Crystal record: Sc3PdC (I4/mcm)

This crystal was derived from Sc3PdO (I4/mcm; itself a constructed crystal) by replacing O by C.

Method
Structure relaxed by r2SCAN in our DFT code. Also run on that structure: the hybrid HSE06 (our DFT code). Relaxed separately: PBEsol (our DFT code) and the machine-learned potential MACE-MPA-0.

Computing times, on virtual CPUs of a shared AMD EPYC server
Method | k-points | One run
r2SCAN (our DFT code) | 7×7×7 | 61 s on 1 CPU
r2SCAN (VASP) | 7×7×7 | not given
PBEsol (our DFT code) | 7×7×7 | 35 s on 1 CPU
SCAN+rVV10 (VASP) | 7×7×7 | not given
HSE06 (our DFT code) | 7×7×7 | 86 s on 8 CPUs
HISS (our DFT code) | 7×7×7 | 82 s on 8 CPUs
MACE-MPA-0 | n/a | under 1 s on 1 CPU
One run is the wall time to compute the 10-atom cell from scratch, at fixed geometry with those k-points, plus any analysis of its bands, orbitals and charges, which differs between methods.

A machine-learned potential finds that this structure, once disturbed, distorts and gains at least 5 meV per atom. The formation energy's elemental references include diamond-cubic C. HSE06 tends to make a metal's bands too wide and its moments too large, so a GGA is often nearer to measurement. The density of states is a broadened average over interpolated bands, and can be 20% or more from the value at the Fermi level itself.

Structure
{"space_group": "I4/mcm (No. 140)", "abc_angstrom": [6.268, 6.268, 8.942], "angles": [90, 90, 90], "sites": [["C", "4c", 0, 0, 0], ["Sc", "4a", 0, 0, 0.25], ["Sc", "8h", 0.3068, 0.1932, 0], ["Pd", "4b", 0, 0.5, 0.25]]}

Stability
At 0 K, PBEsol finds it unstable, with imaginary vibration at the zone centre (down to 34i cm⁻¹).

Properties
Formation energy (eV/atom): r2SCAN gives −0.723, PBEsol gives −0.627, MACE-MPA-0 gives −0.650
Volume per atom (Å³): r2SCAN gives 17.56, PBEsol gives 17.09, MACE-MPA-0 gives 17.73
Density of states at E_F (states/eV per atom): r2SCAN gives 0.93, HSE06 gives 0.72, PBEsol gives 1.01
Highest phonon at Γ (cm⁻¹): PBEsol gives 559, MACE-MPA-0 gives 444

It has no band gap in r2SCAN, and the states at the Fermi level are mainly Sc d. It has none in HSE06 or HISS either.